Relaxed structures: F-43m GaP(110) on P4/nmm BiOF(001)

2 cells of GaP(110) on 3 of BiOF(001), with [1-10] along [100]; the film is strained by +2.9% and −3.0% in the plane and −0.4% along its normal. The learned potential PET-MAD placed the film on the substrate, for up to three pairs of terminations. DFT then relaxed up to 6 Å on each side of the interface, with the rest of the substrate held and the rest of the film rigid, and the same atoms of each slab alone.

The interface (18 Bi, 18 F, 20 Ga, 18 O and 20 P atoms), relaxed in r2SCAN+rVV10:
94
Lattice="3.7289 0 0 0 11.1867 0 0 0 50.4" pbc="T T F"
F 2.001 0.173 7.098
F 2.001 3.902 7.098
F 2.001 7.631 7.098
Bi 3.627 1.746 7.922
Bi 3.627 5.475 7.922
Bi 3.627 9.204 7.922
O 1.844 1.847 9.23
O 3.713 3.707 9.229
O 1.844 5.576 9.23
O 3.713 7.436 9.229
O 1.844 9.305 9.23
O 3.713 11.164 9.229
Bi 1.819 3.669 10.518
Bi 1.819 7.398 10.518
Bi 1.819 11.127 10.518
F 0.049 1.937 11.391
F 0.049 5.666 11.391
F 0.049 9.395 11.391
F 1.864 0 13.271
F 1.864 3.729 13.271
F 1.864 7.458 13.271
Bi 0 1.864 14.121
Bi 0 5.593 14.121
Bi 0 9.322 14.121
O 0 0 15.419
O 1.864 1.864 15.419
O 0 3.729 15.419
O 1.864 5.593 15.419
O 0 7.458 15.419
O 1.864 9.322 15.419
Bi 1.864 0 16.716
Bi 1.864 3.729 16.716
Bi 1.864 7.458 16.716
F 0 1.864 17.566
F 0 5.593 17.566
F 0 9.322 17.566
F 1.869 7.333 19.372
F 1.875 0.287 19.49
F 1.873 3.567 19.551
Bi 0.006 5.627 20.289
Bi 0.006 9.357 20.263
Bi 3.727 1.879 20.391
O 0.006 7.471 21.469
O 1.871 9.339 21.451
O 0.007 0.003 21.589
O 1.871 5.619 21.57
O 0.006 3.761 21.761
O 1.87 1.884 21.872
Bi 1.87 3.827 22.942
Bi 1.871 7.581 22.855
Bi 1.872 11.066 22.942
F 0.007 9.223 23.373
F 0.008 6.111 24.232
F 0.008 0.899 24.274
P 1.874 8.407 25.795
P 1.874 2.867 25.894
Ga 0.009 7.071 26.057
Ga 0.01 1.563 26.154
Ga 1.874 4.146 27.837
P 0.01 5.539 27.824
Ga 1.874 9.682 27.762
P 0.01 11.098 27.794
Ga 0.01 1.313 29.717
P 1.875 2.735 29.729
Ga 0.01 6.933 29.729
P 1.875 8.347 29.718
Ga 1.874 4.121 31.635
P 0.011 5.538 31.636
Ga 1.874 9.715 31.635
P 0.011 11.131 31.636
Ga 0.009 1.325 33.548
P 1.875 2.741 33.549
Ga 0.009 6.918 33.548
P 1.875 8.334 33.549
Ga 1.874 4.121 35.461
P 0.011 5.538 35.462
Ga 1.874 9.715 35.461
P 0.011 11.131 35.462
Ga 0.009 1.325 37.374
P 1.875 2.741 37.375
Ga 0.009 6.918 37.374
P 1.875 8.334 37.375
Ga 1.879 4.137 39.262
P 0.014 5.562 39.301
Ga 1.879 9.73 39.262
P 0.014 11.156 39.301
P 1.881 2.739 41.182
P 1.881 8.332 41.182
Ga 0.018 1.326 41.27
Ga 0.018 6.92 41.27
Ga 1.878 4.509 42.683
Ga 1.878 10.102 42.683
P 0.015 0.091 43.298
P 0.015 5.684 43.298

The strained slab of F-43m GaP(110) alone (20 Ga and 20 P atoms), relaxed in r2SCAN+rVV10:
40
Lattice="3.7289 0 0 0 11.1867 0 0 0 30.72" pbc="T T F"
P 1.872 2.916 6.566
P 1.873 8.51 6.566
Ga 0.007 1.742 7.183
Ga 0.007 7.335 7.182
Ga 1.876 4.153 8.595
Ga 1.876 9.746 8.596
P 0.011 5.566 8.683
P 0.011 11.16 8.685
Ga 0.007 1.371 10.605
P 1.871 2.795 10.566
Ga 0.007 6.963 10.604
P 1.872 8.388 10.566
Ga 1.867 4.151 12.491
P 0.004 5.568 12.492
Ga 1.867 9.745 12.491
P 0.004 11.161 12.492
Ga 0.003 1.355 14.404
P 1.868 2.771 14.405
Ga 0.003 6.948 14.404
P 1.868 8.364 14.405
Ga 1.867 4.151 16.317
P 0.004 5.568 16.318
Ga 1.867 9.745 16.317
P 0.004 11.161 16.318
Ga 0.003 1.355 18.23
P 1.868 2.771 18.231
Ga 0.003 6.948 18.23
P 1.868 8.364 18.231
Ga 1.872 4.167 20.118
Ga 1.872 9.76 20.118
P 0.007 -0.001 20.157
P 0.007 5.592 20.157
P 1.875 2.769 22.038
P 1.875 8.362 22.038
Ga 0.011 1.356 22.126
Ga 0.011 6.949 22.126
Ga 1.871 4.538 23.539
Ga 1.871 10.132 23.539
P 0.008 0.121 24.154
P 0.008 5.714 24.154
